Relaxed structures: Fm-3m KBr(100) on I-4 Cu2ZnSnS4(100)

5 cells of KBr(100) on 2 of Cu2ZnSnS4(100), with [031] along [001]; the film is strained by +4.3% and +4.1% in the plane and −0.9% along its normal. The learned potential PET-MAD placed the film on the substrate, for up to three pairs of terminations. DFT then relaxed up to 6 Å on each side of the interface, with the rest of the substrate held and the rest of the film rigid, and the same atoms of each slab alone.

The interface (30 Br, 36 Cu, 30 K, 72 S, 18 Sn and 18 Zn atoms), relaxed in r2SCAN+rVV10:
204
Lattice="0 10.7689 0 -10.7916 0 0 0 0 57.6" pbc="T T F"
S -6.854 6.584 6.915
S -1.458 6.584 6.915
S -9.363 9.623 6.85
S -3.967 9.623 6.85
Sn -8.13 8.156 8.164
Sn -2.735 8.156 8.164
Zn -5.644 5.97 8.615
Zn -0.248 5.97 8.615
Cu -10.537 10.191 8.557
Cu -5.141 10.191 8.557
Cu -8.105 2.675 9.382
Cu -2.709 2.675 9.382
S -9.551 1.166 9.708
S -4.156 1.166 9.708
S -6.653 4.163 9.76
S -1.258 4.163 9.76
S -6.733 9.38 9.839
S -1.338 9.38 9.839
S -9.369 6.748 9.858
S -3.973 6.748 9.858
Cu -8.063 5.372 11.135
Cu -2.667 5.372 11.135
Cu -10.773 8.05 11.119
Cu -5.377 8.05 11.119
Zn -8.083 10.719 11.133
Zn -2.687 10.719 11.133
Sn -10.763 2.676 11.224
Sn -5.367 2.676 11.224
S -6.69 6.687 12.435
S -1.294 6.687 12.435
S -9.53 9.462 12.473
S -4.134 9.462 12.473
S -6.816 1.28 12.598
S -1.42 1.28 12.598
S -9.329 4.11 12.569
S -3.933 4.11 12.569
Cu -5.396 0 13.861
Cu 0 0 13.861
Cu -8.094 2.692 13.861
Cu -2.698 2.692 13.861
Zn -5.396 5.385 13.861
Zn 0 5.385 13.861
Sn -8.094 8.077 13.861
Sn -2.698 8.077 13.861
S -9.399 1.3 15.132
S -4.003 1.3 15.132
S -6.823 4.085 15.166
S -1.428 4.085 15.166
S -9.486 6.684 15.289
S -4.091 6.684 15.289
S -6.666 9.469 15.254
S -1.27 9.469 15.254
Zn -8.094 0 16.559
Zn -2.698 0 16.559
Sn -5.396 2.692 16.559
Sn 0 2.692 16.559
Cu -8.094 5.385 16.559
Cu -2.698 5.385 16.559
Cu -5.396 8.077 16.559
Cu 0 8.077 16.559
S -6.701 6.684 17.83
S -1.305 6.684 17.83
S -9.521 9.469 17.864
S -4.125 9.469 17.864
S -6.789 1.3 17.987
S -1.393 1.3 17.987
S -9.364 4.085 17.952
S -3.968 4.085 17.952
Cu -5.396 0 19.257
Cu 0 0 19.257
Cu -8.094 2.692 19.257
Cu -2.698 2.692 19.257
Zn -5.396 5.385 19.257
Zn 0 5.385 19.257
Sn -8.094 8.077 19.257
Sn -2.698 8.077 19.257
S -9.399 1.3 20.527
S -4.003 1.3 20.527
S -6.823 4.085 20.562
S -1.428 4.085 20.562
S -6.666 9.469 20.65
S -1.27 9.469 20.65
S -9.486 6.684 20.685
S -4.091 6.684 20.685
Zn -8.094 0 21.955
Zn -2.698 0 21.955
Sn -5.396 2.692 21.955
Sn 0 2.692 21.955
Cu -8.094 5.385 21.955
Cu -2.698 5.385 21.955
Cu -5.396 8.077 21.955
Cu 0 8.077 21.955
S -6.701 6.684 23.225
S -1.305 6.684 23.225
S -9.364 4.085 23.348
S -3.968 4.085 23.348
S -9.521 9.469 23.26
S -4.125 9.469 23.26
S -6.789 1.3 23.382
S -1.393 1.3 23.382
Cu -5.396 0 24.653
Cu 0 0 24.653
Cu -8.094 2.692 24.653
Cu -2.698 2.692 24.653
Zn -5.396 5.385 24.653
Zn 0 5.385 24.653
Sn -8.094 8.077 24.653
Sn -2.698 8.077 24.653
S -9.359 1.268 25.924
S -3.963 1.273 25.928
S -6.864 4.119 25.944
S -1.467 4.111 25.951
S -6.636 9.456 26.04
S -9.512 6.689 26.081
S -4.101 6.687 26.085
S -1.255 9.456 26.05
Sn -5.435 2.67 27.271
Sn -0.04 2.655 27.274
Cu -8.147 5.362 27.378
Cu -2.747 5.353 27.386
Cu -0.051 8.03 27.421
Cu -5.399 8.064 27.413
Zn -8.067 10.718 27.389
Zn -2.687 10.718 27.401
S -6.835 6.767 28.624
S -9.43 9.354 28.639
S -9.542 4.133 28.739
S -1.449 6.728 28.688
S -4.01 9.357 28.701
S -6.613 1.177 28.82
S -1.246 1.184 28.84
S -4.158 4.15 28.76
Cu -8.072 2.674 29.166
Cu -2.687 2.696 29.2
Zn -10.546 5.943 29.878
Zn -5.189 5.949 29.867
Cu -5.605 10.179 29.923
Cu -0.221 10.225 29.869
Sn -8.046 8.171 30.344
Sn -2.655 8.131 30.418
S -9.21 6.462 31.521
S -4.095 6.663 31.617
S -1.222 9.497 31.641
S -6.919 9.795 31.584
Br -4.841 1.422 34.331
Br -0.496 3.62 34.284
Br -6.916 5.675 34.412
K -1.634 0.354 34.495
K -8.063 2.469 34.473
K -3.712 4.667 34.484
K -10.275 6.913 34.543
K -5.862 8.878 34.501
Br -9.222 10.077 34.506
Br -2.667 7.877 34.633
Br -1.598 0.373 37.719
K -4.83 1.414 37.662
Br -8.06 2.504 37.697
K -0.496 3.581 37.652
Br -3.728 4.629 37.709
K -6.962 5.722 37.687
Br -10.201 6.793 37.739
Br -5.911 8.961 37.723
K -9.147 10.044 37.719
K -2.66 7.885 37.777
K -1.582 0.345 40.957
Br -4.819 1.422 40.957
K -8.056 2.499 40.957
Br -0.502 3.576 40.957
K -3.74 4.653 40.957
Br -6.977 5.73 40.957
K -10.215 6.806 40.957
Br -2.661 7.883 40.957
K -5.898 8.96 40.957
Br -9.136 10.037 40.957
Br -1.582 0.345 44.2
K -4.819 1.422 44.2
Br -8.056 2.499 44.2
K -0.502 3.576 44.2
Br -3.74 4.653 44.2
K -6.977 5.73 44.2
Br -10.215 6.806 44.2
K -2.661 7.883 44.2
Br -5.898 8.96 44.2
K -9.136 10.037 44.2
Br -4.826 1.417 47.444
Br -0.509 3.571 47.444
Br -6.984 5.724 47.444
Br -2.667 7.878 47.444
Br -9.142 10.032 47.444
K -1.569 0.351 47.459
K -8.044 2.505 47.459
K -3.727 4.659 47.459
K -10.202 6.813 47.459
K -5.885 8.966 47.459
Br -1.581 0.338 50.703
K -4.817 1.418 50.676
Br -8.056 2.492 50.703
K -0.5 3.572 50.676
Br -3.739 4.646 50.703
K -6.975 5.726 50.676
Br -10.214 6.8 50.703
K -2.658 7.88 50.676
Br -5.897 8.954 50.703
K -9.133 10.033 50.676

The strained slab of Fm-3m KBr(100) alone (30 Br and 30 K atoms), relaxed in r2SCAN+rVV10:
60
Lattice="0 10.7689 0 -10.7916 0 0 0 0 30.24" pbc="T T F"
K -1.562 0.318 7.029
Br -4.806 1.393 6.987
K -8.039 2.459 7.029
Br -0.498 3.544 6.994
K -3.727 4.615 7.028
Br -6.966 5.704 6.991
K -10.205 6.773 7.018
Br -2.646 7.85 6.994
K -5.878 8.93 7.028
Br -9.119 10.013 6.993
K -4.803 1.408 10.237
Br -8.051 2.494 10.248
K -0.493 3.568 10.242
K -6.969 5.727 10.235
K -2.65 7.866 10.234
K -9.131 10.021 10.239
Br -1.574 0.335 10.257
Br -3.739 4.637 10.258
Br -10.209 6.803 10.255
Br -5.885 8.951 10.256
K -1.577 0.345 13.507
Br -4.814 1.422 13.507
K -8.052 2.499 13.507
Br -0.498 3.576 13.507
K -3.735 4.653 13.507
Br -6.973 5.73 13.507
K -10.21 6.807 13.507
Br -2.656 7.883 13.507
K -5.894 8.96 13.507
Br -9.131 10.037 13.507
Br -1.577 0.345 16.751
K -4.814 1.422 16.751
Br -8.052 2.499 16.751
K -0.498 3.576 16.751
Br -3.735 4.653 16.751
K -6.973 5.73 16.751
Br -10.21 6.807 16.751
K -2.656 7.883 16.751
Br -5.894 8.96 16.751
K -9.131 10.037 16.751
K -1.564 0.352 20.009
Br -4.821 1.417 19.994
K -8.039 2.505 20.009
Br -0.504 3.571 19.994
K -3.722 4.659 20.009
Br -6.979 5.724 19.994
K -10.197 6.813 20.009
Br -2.663 7.878 19.994
K -5.881 8.967 20.009
Br -9.138 10.032 19.994
K -4.812 1.418 23.226
K -0.495 3.572 23.226
K -6.97 5.726 23.226
K -2.654 7.88 23.226
K -9.129 10.034 23.226
Br -1.576 0.339 23.253
Br -8.051 2.492 23.253
Br -3.734 4.646 23.253
Br -10.209 6.8 23.253
Br -5.893 8.954 23.253

The interface (30 Br, 36 Cu, 30 K, 72 S, 18 Sn and 18 Zn atoms), relaxed in r2SCAN+rVV10:
204
Lattice="0 10.7689 0 -10.7916 0 0 0 0 57.6" pbc="T T F"
S -8.949 4.797 7.217
S -3.553 4.797 7.217
S -7.422 6.274 7.321
S -2.027 6.274 7.321
Sn -8.668 8.341 8.432
Sn -3.272 8.341 8.432
Zn -5.405 5.524 8.607
Zn -0.009 5.524 8.607
Cu -8.528 3.329 8.807
Cu -3.132 3.329 8.807
Cu -10.445 10.395 9.197
Cu -5.049 10.395 9.197
S -9.293 1.409 9.74
S -3.897 1.409 9.74
S -6.723 4.079 9.893
S -1.327 4.079 9.893
S -6.783 9.297 9.905
S -1.387 9.297 9.905
S -9.54 6.74 10.116
S -4.144 6.74 10.116
Cu -8.086 5.37 11.21
Cu -2.69 5.37 11.21
Zn -8.018 10.751 11.203
Zn -2.622 10.751 11.203
Sn -10.755 2.68 11.295
Sn -5.36 2.68 11.295
Cu -5.447 8.118 11.358
Cu -0.051 8.118 11.358
S -6.726 6.667 12.562
S -1.33 6.667 12.562
S -9.498 9.521 12.573
S -4.102 9.521 12.573
S -6.78 1.289 12.688
S -1.385 1.289 12.688
S -9.333 4.083 12.671
S -3.938 4.083 12.671
Cu -5.396 0 13.968
Cu 0 0 13.968
Cu -8.094 2.692 13.968
Cu -2.698 2.692 13.968
Zn -5.396 5.385 13.968
Zn 0 5.385 13.968
Sn -8.094 8.077 13.968
Sn -2.698 8.077 13.968
S -9.399 1.3 15.238
S -4.003 1.3 15.238
S -6.823 4.085 15.273
S -1.428 4.085 15.273
S -9.486 6.684 15.395
S -4.091 6.684 15.395
S -6.666 9.469 15.361
S -1.27 9.469 15.361
Zn -8.094 0 16.666
Zn -2.698 0 16.666
Sn -5.396 2.692 16.666
Sn 0 2.692 16.666
Cu -8.094 5.385 16.666
Cu -2.698 5.385 16.666
Cu -5.396 8.077 16.666
Cu 0 8.077 16.666
S -6.701 6.684 17.936
S -1.305 6.684 17.936
S -9.521 9.469 17.971
S -4.125 9.469 17.971
S -6.789 1.3 18.093
S -1.393 1.3 18.093
S -9.364 4.085 18.058
S -3.968 4.085 18.058
Cu -5.396 0 19.364
Cu 0 0 19.364
Cu -8.094 2.692 19.364
Cu -2.698 2.692 19.364
Zn -5.396 5.385 19.364
Zn 0 5.385 19.364
Sn -8.094 8.077 19.364
Sn -2.698 8.077 19.364
S -9.399 1.3 20.634
S -4.003 1.3 20.634
S -6.823 4.085 20.669
S -1.428 4.085 20.669
S -9.486 6.684 20.791
S -4.091 6.684 20.791
S -6.666 9.469 20.756
S -1.27 9.469 20.756
Zn -8.094 0 22.061
Zn -2.698 0 22.061
Sn -5.396 2.692 22.061
Sn 0 2.692 22.061
Cu -8.094 5.385 22.061
Cu -2.698 5.385 22.061
Cu -5.396 8.077 22.061
Cu 0 8.077 22.061
S -6.701 6.684 23.332
S -1.305 6.684 23.332
S -9.521 9.469 23.366
S -4.125 9.469 23.366
S -6.789 1.3 23.489
S -1.393 1.3 23.489
S -9.364 4.085 23.454
S -3.968 4.085 23.454
Cu -5.396 0 24.759
Cu 0 0 24.759
Cu -8.094 2.692 24.759
Cu -2.698 2.692 24.759
Zn -5.396 5.385 24.759
Zn 0 5.385 24.759
Sn -8.094 8.077 24.759
Sn -2.698 8.077 24.759
S -9.415 1.293 26.03
S -4.037 1.339 26.026
S -6.803 4.06 26.058
S -1.46 4.093 26.067
S -6.706 9.531 26.142
S -9.508 6.709 26.165
S -4.048 6.658 26.175
S -1.261 9.468 26.152
Sn -0.051 2.66 27.448
Cu -8.095 5.417 27.395
Cu -5.36 8.142 27.351
Zn -2.77 10.761 27.419
Sn -5.362 2.739 27.538
Cu 0 8.077 27.518
Zn -8.211 10.752 27.535
Cu -2.683 5.43 27.563
S -6.634 6.718 28.508
S -9.402 4.095 28.711
S -4.006 9.353 28.695
S -1.239 6.68 28.777
S -1.472 1.273 28.927
S -9.423 9.325 28.862
S -6.892 1.394 28.972
S -3.929 4.122 28.98
Cu -5.714 10.409 29.474
Cu -0.516 10.161 29.646
Cu -7.7 3.261 29.871
Cu -2.206 3.124 30.021
Zn -5.282 5.766 30.147
Zn -10.684 5.387 30.207
Sn -7.431 8.365 30.237
Sn -2.283 8.373 30.396
S -7.181 4.776 31.337
S -8.688 6.28 31.317
S -1.335 4.309 31.545
S -4.017 7.069 31.503
Br -8.09 10.754 33.85
Br -1.517 8.717 33.873
K -0.545 1.234 34.003
Br -3.816 2.101 33.965
K -4.864 9.596 34.014
K -2.817 5.453 34.091
K -6.96 3.231 34.186
Br -10.113 4.284 34.223
Br -6.062 6.516 34.344
K -9.165 7.561 34.252
K -8.063 0.044 37.257
Br -0.51 1.115 37.284
K -3.74 2.19 37.281
Br -2.66 5.444 37.333
K -1.608 8.684 37.282
Br -4.822 9.745 37.296
Br -6.976 3.242 37.384
K -10.225 4.348 37.395
K -5.917 6.507 37.437
Br -9.191 7.617 37.409
Br -8.067 0.049 40.59
K -0.513 1.126 40.59
Br -3.751 2.203 40.59
K -6.988 3.28 40.59
Br -10.226 4.357 40.59
K -2.671 5.434 40.59
Br -5.909 6.511 40.59
K -9.147 7.588 40.59
Br -1.592 8.665 40.59
K -4.83 9.741 40.59
K -8.067 0.049 43.833
Br -0.513 1.126 43.833
K -3.751 2.203 43.833
Br -6.988 3.28 43.833
K -10.226 4.357 43.833
Br -2.671 5.434 43.833
K -5.909 6.511 43.833
Br -9.147 7.588 43.833
K -1.592 8.665 43.833
Br -4.83 9.741 43.833
Br -8.074 0.044 47.076
K -0.5 1.133 47.091
Br -3.757 2.198 47.076
K -6.975 3.286 47.091
Br -10.232 4.352 47.076
K -2.659 5.44 47.091
Br -5.916 6.505 47.076
K -9.134 7.594 47.091
Br -1.599 8.659 47.076
K -4.817 9.748 47.091
K -8.065 0.046 50.309
Br -0.512 1.12 50.336
K -3.748 2.199 50.309
Br -6.987 3.273 50.336
K -10.223 4.353 50.309
Br -2.671 5.427 50.336
K -5.907 6.507 50.309
Br -9.146 7.581 50.336
K -1.59 8.661 50.309
Br -4.829 9.735 50.336
